Relaxed crystal structures

SbTe16Se7O56 (Cm), relaxed in HSE06+D3:
{"group": "Cm", "cell": {"a": 14.825, "b": 16.964, "c": 12.12, "beta": 127.67}, "sites": [["Sb", "2a", 0, 0, 0], ["Te", "4b", 0.001, 0.3963, 0.7149], ["Te", "4b", 0.0058, 0.1002, 0.7196], ["Te", "4b", 0.045, 0.3557, 0.4627], ["Te", "4b", 0.0488, 0.1484, 0.4684], ["Te", "4b", 0.246, 0.1046, 0.2169], ["Te", "4b", 0.2543, 0.3968, 0.2177], ["Te", "4b", 0.2971, 0.3552, 0.9647], ["Te", "4b", 0.2996, 0.1475, 0.9731], ["Se", "2a", 0.2494, 0, 0.5042], ["Se", "2a", 0.5037, 0, 0.0032], ["Se", "2a", 0.7535, 0, 0.5008], ["Se", "4b", 0.0853, 0.2508, 0.2528], ["Se", "4b", 0.3342, 0.25, 0.7534], ["O", "2a", 0.005, 0, 0.6439], ["O", "2a", 0.0135, 0, 0.8552], ["O", "2a", 0.1204, 0, 0.4548], ["O", "2a", 0.245, 0, 0.1519], ["O", "2a", 0.2543, 0, 0.3729], ["O", "2a", 0.3742, 0, 0.951], ["O", "2a", 0.5027, 0, 0.6523], ["O", "2a", 0.5134, 0, 0.8756], ["O", "2a", 0.6234, 0, 0.4469], ["O", "2a", 0.7567, 0, 0.1548], ["O", "2a", 0.7634, 0, 0.3733], ["O", "2a", 0.8565, 0, 0.9551], ["O", "4b", 0.0688, 0.4204, 0.0986], ["O", "4b", 0.0757, 0.0909, 0.1057], ["O", "4b", 0.1149, 0.331, 0.3464], ["O", "4b", 0.1176, 0.1719, 0.3496], ["O", "4b", 0.1625, 0.2516, 0.1998], ["O", "4b", 0.1654, 0.3924, 0.7956], ["O", "4b", 0.1713, 0.1031, 0.8066], ["O", "4b", 0.197, 0.2498, 0.6266], ["O", "4b", 0.2157, 0.1458, 0.0519], ["O", "4b", 0.2157, 0.3572, 0.0486], ["O", "4b", 0.234, 0.25, 0.905], ["O", "4b", 0.315, 0.0796, 0.5985], ["O", "4b", 0.3182, 0.4204, 0.5959], ["O", "4b", 0.3637, 0.3313, 0.8459], ["O", "4b", 0.3664, 0.1715, 0.851], ["O", "4b", 0.4109, 0.2499, 0.7], ["O", "4b", 0.4183, 0.103, 0.2973], ["O", "4b", 0.4192, 0.3934, 0.3002], ["O", "4b", 0.448, 0.2506, 0.1253], ["O", "4b", 0.4622, 0.1433, 0.5463], ["O", "4b", 0.4702, 0.3543, 0.5535], ["O", "4b", 0.4827, 0.2489, 0.4018]]}

NbTe16Se7O56 (Cm), relaxed in HSE06+D3:
{"group": "Cm", "cell": {"a": 14.82, "b": 16.951, "c": 12.106, "beta": 127.57}, "sites": [["Nb", "2a", 0, 0, 0], ["Te", "4b", 0.0215, 0.1052, 0.7801], ["Te", "4b", 0.0309, 0.3965, 0.783], ["Te", "4b", 0.0749, 0.1437, 0.5351], ["Te", "4b", 0.0757, 0.3512, 0.5324], ["Te", "4b", 0.2798, 0.3962, 0.2836], ["Te", "4b", 0.282, 0.0984, 0.2822], ["Te", "4b", 0.3185, 0.1472, 0.0241], ["Te", "4b", 0.3248, 0.3543, 0.0329], ["Se", "2a", 0.2465, 0, 0.4991], ["Se", "2a", 0.4946, 0, 0.9969], ["Se", "2a", 0.7382, 0, 0.4947], ["Se", "4b", 0.0737, 0.2499, 0.2431], ["Se", "4b", 0.3257, 0.2479, 0.7461], ["O", "2a", 0.0847, 0, 0.8479], ["O", "2a", 0.1606, 0, 0.1516], ["O", "2a", 0.1681, 0, 0.55], ["O", "2a", 0.3616, 0, 0.3638], ["O", "2a", 0.3827, 0, 0.6274], ["O", "2a", 0.4178, 0, 0.05], ["O", "2a", 0.5961, 0, 0.845], ["O", "2a", 0.6318, 0, 0.1233], ["O", "2a", 0.6581, 0, 0.5437], ["O", "2a", 0.844, 0, 0.3464], ["O", "2a", 0.8739, 0, 0.6268], ["O", "2a", 0.9107, 0, 0.0504], ["O", "4b", 0.0084, 0.3288, 0.1468], ["O", "4b", 0.0094, 0.1688, 0.1507], ["O", "4b", 0.0662, 0.2503, 0.3724], ["O", "4b", 0.0752, 0.2483, 0.5977], ["O", "4b", 0.114, 0.1018, 0.7006], ["O", "4b", 0.1139, 0.3925, 0.7007], ["O", "4b", 0.1561, 0.1465, 0.9454], ["O", "4b", 0.16, 0.3564, 0.952], ["O", "4b", 0.2028, 0.2485, 0.2925], ["O", "4b", 0.2099, 0.4203, 0.4006], ["O", "4b", 0.2168, 0.0795, 0.4033], ["O", "4b", 0.262, 0.1681, 0.6515], ["O", "4b", 0.2624, 0.3275, 0.6503], ["O", "4b", 0.3142, 0.2491, 0.8725], ["O", "4b", 0.3222, 0.2496, 0.0939], ["O", "4b", 0.3562, 0.102, 0.1906], ["O", "4b", 0.3632, 0.3927, 0.2024], ["O", "4b", 0.409, 0.3564, 0.4522], ["O", "4b", 0.4113, 0.1468, 0.4452], ["O", "4b", 0.4563, 0.2474, 0.8008], ["O", "4b", 0.4637, 0.0796, 0.9011], ["O", "4b", 0.4658, 0.4096, 0.8964]]}

PTe16Se7O56 (Cm), relaxed in HSE06+D3:
{"group": "Cm", "cell": {"a": 14.588, "b": 17.103, "c": 11.991, "beta": 127.41}, "sites": [["P", "2a", 0, 0, 0], ["Te", "4b", 0.0014, 0.1007, 0.7291], ["Te", "4b", 0.0022, 0.3975, 0.7228], ["Te", "4b", 0.0406, 0.352, 0.4649], ["Te", "4b", 0.0466, 0.146, 0.478], ["Te", "4b", 0.2362, 0.1011, 0.21], ["Te", "4b", 0.2508, 0.3973, 0.2218], ["Te", "4b", 0.2963, 0.1498, 0.9737], ["Te", "4b", 0.3007, 0.3563, 0.9706], ["Se", "2a", 0.2478, 0, 0.5087], ["Se", "2a", 0.497, 0, 0.0067], ["Se", "2a", 0.748, 0, 0.5076], ["Se", "4b", 0.0849, 0.2466, 0.2576], ["Se", "4b", 0.3343, 0.2495, 0.7569], ["O", "2a", 0.0049, 0, 0.661], ["O", "2a", 0.011, 0, 0.8795], ["O", "2a", 0.1169, 0, 0.4585], ["O", "2a", 0.2548, 0, 0.3772], ["O", "2a", 0.2574, 0, 0.1591], ["O", "2a", 0.3647, 0, 0.9513], ["O", "2a", 0.5026, 0, 0.6575], ["O", "2a", 0.5095, 0, 0.8797], ["O", "2a", 0.6148, 0, 0.4492], ["O", "2a", 0.7521, 0, 0.1587], ["O", "2a", 0.7618, 0, 0.3817], ["O", "2a", 0.879, 0, 0.955], ["O", "4b", 0.0617, 0.421, 0.1024], ["O", "4b", 0.0639, 0.0744, 0.0907], ["O", "4b", 0.1156, 0.3264, 0.3512], ["O", "4b", 0.1166, 0.168, 0.3536], ["O", "4b", 0.161, 0.2466, 0.2003], ["O", "4b", 0.1664, 0.1088, 0.8029], ["O", "4b", 0.1678, 0.3948, 0.8002], ["O", "4b", 0.1955, 0.25, 0.6306], ["O", "4b", 0.2039, 0.144, 0.0443], ["O", "4b", 0.2143, 0.3589, 0.0525], ["O", "4b", 0.2334, 0.2529, 0.9095], ["O", "4b", 0.3123, 0.4212, 0.6044], ["O", "4b", 0.3136, 0.0789, 0.604], ["O", "4b", 0.3663, 0.171, 0.8542], ["O", "4b", 0.3674, 0.3292, 0.8526], ["O", "4b", 0.4097, 0.1121, 0.2948], ["O", "4b", 0.4117, 0.2493, 0.702], ["O", "4b", 0.4177, 0.3957, 0.3075], ["O", "4b", 0.4457, 0.2535, 0.13], ["O", "4b", 0.4597, 0.143, 0.5515], ["O", "4b", 0.4612, 0.3581, 0.5569], ["O", "4b", 0.4797, 0.2524, 0.4094]]}

CrTe16Se7O56 (Cm), relaxed in HSE06+D3:
{"group": "Cm", "cell": {"a": 14.634, "b": 17.166, "c": 12.021, "beta": 127.45}, "sites": [["Cr", "2a", 0, 0, 0], ["Te", "4b", 0.0338, 0.1026, 0.7849], ["Te", "4b", 0.0349, 0.3975, 0.7838], ["Te", "4b", 0.0794, 0.3528, 0.5324], ["Te", "4b", 0.0812, 0.1477, 0.5353], ["Te", "4b", 0.2842, 0.1014, 0.2831], ["Te", "4b", 0.2854, 0.3974, 0.2843], ["Te", "4b", 0.3295, 0.1474, 0.0327], ["Te", "4b", 0.3312, 0.3525, 0.0337], ["Se", "2a", 0.2473, 0, 0.4994], ["Se", "2a", 0.4972, 0, 0.9989], ["Se", "2a", 0.7459, 0, 0.4983], ["Se", "4b", 0.0825, 0.2504, 0.2475], ["Se", "4b", 0.333, 0.2509, 0.7486], ["O", "2a", 0.0999, 0, 0.8442], ["O", "2a", 0.1382, 0, 0.1278], ["O", "2a", 0.1719, 0, 0.5566], ["O", "2a", 0.3535, 0, 0.3495], ["O", "2a", 0.3862, 0, 0.625], ["O", "2a", 0.4209, 0, 0.0547], ["O", "2a", 0.6004, 0, 0.8461], ["O", "2a", 0.636, 0, 0.125], ["O", "2a", 0.6676, 0, 0.5514], ["O", "2a", 0.8509, 0, 0.3462], ["O", "2a", 0.8841, 0, 0.6274], ["O", "2a", 0.926, 0, 0.0561], ["O", "4b", 0.0179, 0.1718, 0.1509], ["O", "4b", 0.0178, 0.3289, 0.1512], ["O", "4b", 0.0702, 0.2501, 0.3739], ["O", "4b", 0.077, 0.2505, 0.5957], ["O", "4b", 0.1206, 0.3927, 0.7036], ["O", "4b", 0.1224, 0.1092, 0.7068], ["O", "4b", 0.1644, 0.1418, 0.9564], ["O", "4b", 0.1654, 0.3578, 0.9545], ["O", "4b", 0.2145, 0.2501, 0.3027], ["O", "4b", 0.215, 0.0784, 0.4026], ["O", "4b", 0.2155, 0.4215, 0.4024], ["O", "4b", 0.269, 0.1723, 0.6524], ["O", "4b", 0.2689, 0.3295, 0.6524], ["O", "4b", 0.3195, 0.2508, 0.8742], ["O", "4b", 0.3267, 0.2502, 0.0948], ["O", "4b", 0.3711, 0.1077, 0.2042], ["O", "4b", 0.3723, 0.3919, 0.2052], ["O", "4b", 0.4138, 0.1427, 0.4534], ["O", "4b", 0.4152, 0.3581, 0.4558], ["O", "4b", 0.4654, 0.0786, 0.9026], ["O", "4b", 0.4656, 0.2507, 0.8059], ["O", "4b", 0.4686, 0.4215, 0.9045]]}

AsTe16Se7O56 (Cm), relaxed in HSE06+D3:
{"group": "Cm", "cell": {"a": 14.679, "b": 17.054, "c": 12.04, "beta": 127.47}, "sites": [["As", "2a", 0, 0, 0], ["Te", "4b", 0.0023, 0.397, 0.7197], ["Te", "4b", 0.0037, 0.1005, 0.7253], ["Te", "4b", 0.0434, 0.3535, 0.4644], ["Te", "4b", 0.0481, 0.147, 0.4738], ["Te", "4b", 0.2413, 0.1024, 0.2137], ["Te", "4b", 0.2527, 0.3971, 0.2199], ["Te", "4b", 0.2982, 0.1486, 0.9738], ["Te", "4b", 0.2999, 0.3554, 0.9679], ["Se", "2a", 0.2493, 0, 0.5072], ["Se", "2a", 0.5003, 0, 0.0054], ["Se", "2a", 0.7508, 0, 0.5048], ["Se", "4b", 0.0853, 0.2485, 0.2553], ["Se", "4b", 0.3348, 0.2491, 0.7553], ["O", "2a", 0.0051, 0, 0.654], ["O", "2a", 0.0131, 0, 0.8691], ["O", "2a", 0.1191, 0, 0.4572], ["O", "2a", 0.2533, 0, 0.1565], ["O", "2a", 0.256, 0, 0.3762], ["O", "2a", 0.3692, 0, 0.9516], ["O", "2a", 0.5037, 0, 0.6559], ["O", "2a", 0.5116, 0, 0.8781], ["O", "2a", 0.6189, 0, 0.4483], ["O", "2a", 0.7547, 0, 0.157], ["O", "2a", 0.7631, 0, 0.3782], ["O", "2a", 0.8679, 0, 0.9515], ["O", "4b", 0.0652, 0.4208, 0.1009], ["O", "4b", 0.0691, 0.0815, 0.0982], ["O", "4b", 0.1159, 0.3283, 0.3493], ["O", "4b", 0.1173, 0.1698, 0.3516], ["O", "4b", 0.1614, 0.2488, 0.1992], ["O", "4b", 0.1674, 0.3934, 0.7983], ["O", "4b", 0.169, 0.1061, 0.805], ["O", "4b", 0.1966, 0.2494, 0.6288], ["O", "4b", 0.2097, 0.1448, 0.0483], ["O", "4b", 0.2155, 0.3582, 0.0508], ["O", "4b", 0.2341, 0.2514, 0.9076], ["O", "4b", 0.3149, 0.0792, 0.6022], ["O", "4b", 0.3152, 0.4209, 0.6008], ["O", "4b", 0.3663, 0.3295, 0.8495], ["O", "4b", 0.3668, 0.1707, 0.8527], ["O", "4b", 0.4119, 0.2491, 0.7009], ["O", "4b", 0.4144, 0.1082, 0.2963], ["O", "4b", 0.4188, 0.3947, 0.3045], ["O", "4b", 0.4468, 0.2521, 0.1282], ["O", "4b", 0.4613, 0.143, 0.5494], ["O", "4b", 0.4658, 0.3565, 0.5559], ["O", "4b", 0.4816, 0.2509, 0.4065]]}

MoTe16Se7O56 (Cm), relaxed in HSE06+D3:
{"group": "Cm", "cell": {"a": 14.756, "b": 17.078, "c": 12.075, "beta": 127.61}, "sites": [["Mo", "2a", 0, 0, 0], ["Te", "4b", 0.0342, 0.1043, 0.7828], ["Te", "4b", 0.0368, 0.3971, 0.7872], ["Te", "4b", 0.0828, 0.1459, 0.5373], ["Te", "4b", 0.0831, 0.3518, 0.5385], ["Te", "4b", 0.287, 0.3968, 0.289], ["Te", "4b", 0.2893, 0.1013, 0.2896], ["Te", "4b", 0.3301, 0.3519, 0.0374], ["Te", "4b", 0.3306, 0.146, 0.0353], ["Se", "2a", 0.2512, 0, 0.504], ["Se", "2a", 0.5008, 0, 0.0021], ["Se", "2a", 0.7488, 0, 0.5027], ["Se", "4b", 0.0824, 0.25, 0.2511], ["Se", "4b", 0.3338, 0.2488, 0.7521], ["O", "2a", 0.0957, 0, 0.8506], ["O", "2a", 0.1482, 0, 0.14], ["O", "2a", 0.1752, 0, 0.5591], ["O", "2a", 0.36, 0, 0.36], ["O", "2a", 0.389, 0, 0.6307], ["O", "2a", 0.4253, 0, 0.0579], ["O", "2a", 0.6027, 0, 0.8495], ["O", "2a", 0.6387, 0, 0.1279], ["O", "2a", 0.6739, 0, 0.5593], ["O", "2a", 0.8518, 0, 0.3501], ["O", "2a", 0.8868, 0, 0.6297], ["O", "2a", 0.9183, 0, 0.0571], ["O", "4b", 0.0181, 0.1708, 0.1553], ["O", "4b", 0.0178, 0.3289, 0.1547], ["O", "4b", 0.0699, 0.2499, 0.3769], ["O", "4b", 0.0808, 0.2487, 0.6011], ["O", "4b", 0.1231, 0.1043, 0.7064], ["O", "4b", 0.1237, 0.3915, 0.7093], ["O", "4b", 0.165, 0.1429, 0.9539], ["O", "4b", 0.1659, 0.3568, 0.9581], ["O", "4b", 0.2138, 0.2503, 0.3075], ["O", "4b", 0.2177, 0.421, 0.407], ["O", "4b", 0.2199, 0.0789, 0.408], ["O", "4b", 0.2694, 0.1697, 0.656], ["O", "4b", 0.2697, 0.3275, 0.6553], ["O", "4b", 0.3214, 0.2491, 0.8779], ["O", "4b", 0.3279, 0.2488, 0.0989], ["O", "4b", 0.3705, 0.1046, 0.2045], ["O", "4b", 0.3716, 0.3912, 0.2083], ["O", "4b", 0.4174, 0.3577, 0.459], ["O", "4b", 0.4183, 0.1445, 0.4577], ["O", "4b", 0.465, 0.2482, 0.8077], ["O", "4b", 0.4664, 0.4147, 0.899], ["O", "4b", 0.4688, 0.0789, 0.9058]]}

WTe16Se7O56 (Cm), relaxed in HSE06+D3:
{"group": "Cm", "cell": {"a": 14.769, "b": 17.067, "c": 12.083, "beta": 127.61}, "sites": [["W", "2a", 0, 0, 0], ["Te", "4b", 0.0346, 0.1047, 0.7833], ["Te", "4b", 0.0375, 0.3971, 0.7886], ["Te", "4b", 0.0834, 0.1456, 0.5384], ["Te", "4b", 0.0841, 0.3516, 0.5403], ["Te", "4b", 0.2875, 0.3967, 0.2905], ["Te", "4b", 0.2905, 0.1014, 0.2915], ["Te", "4b", 0.3304, 0.352, 0.0388], ["Te", "4b", 0.3312, 0.1461, 0.0367], ["Se", "2a", 0.2522, 0, 0.5056], ["Se", "2a", 0.5016, 0, 0.0034], ["Se", "2a", 0.7494, 0, 0.504], ["Se", "4b", 0.0828, 0.2499, 0.2525], ["Se", "4b", 0.3342, 0.2484, 0.7532], ["O", "2a", 0.0952, 0, 0.8524], ["O", "2a", 0.1487, 0, 0.1423], ["O", "2a", 0.1761, 0, 0.5604], ["O", "2a", 0.361, 0, 0.3617], ["O", "2a", 0.3899, 0, 0.6323], ["O", "2a", 0.4262, 0, 0.0592], ["O", "2a", 0.6034, 0, 0.8507], ["O", "2a", 0.6394, 0, 0.1291], ["O", "2a", 0.675, 0, 0.5611], ["O", "2a", 0.8522, 0, 0.3515], ["O", "2a", 0.8874, 0, 0.6306], ["O", "2a", 0.9163, 0, 0.0565], ["O", "4b", 0.0181, 0.3287, 0.156], ["O", "4b", 0.0186, 0.1705, 0.1568], ["O", "4b", 0.0701, 0.2498, 0.3781], ["O", "4b", 0.0816, 0.2483, 0.6027], ["O", "4b", 0.1235, 0.1035, 0.7071], ["O", "4b", 0.1246, 0.3911, 0.711], ["O", "4b", 0.1654, 0.143, 0.9543], ["O", "4b", 0.1664, 0.3568, 0.9596], ["O", "4b", 0.214, 0.2502, 0.309], ["O", "4b", 0.2182, 0.421, 0.4083], ["O", "4b", 0.2211, 0.0789, 0.4098], ["O", "4b", 0.2697, 0.1693, 0.6572], ["O", "4b", 0.27, 0.327, 0.6562], ["O", "4b", 0.3221, 0.2488, 0.8791], ["O", "4b", 0.3284, 0.2487, 0.1002], ["O", "4b", 0.3708, 0.1045, 0.2055], ["O", "4b", 0.3719, 0.3911, 0.2097], ["O", "4b", 0.4181, 0.3577, 0.4603], ["O", "4b", 0.4194, 0.1447, 0.4593], ["O", "4b", 0.4652, 0.2479, 0.8083], ["O", "4b", 0.4661, 0.4137, 0.8987], ["O", "4b", 0.4696, 0.079, 0.9071]]}
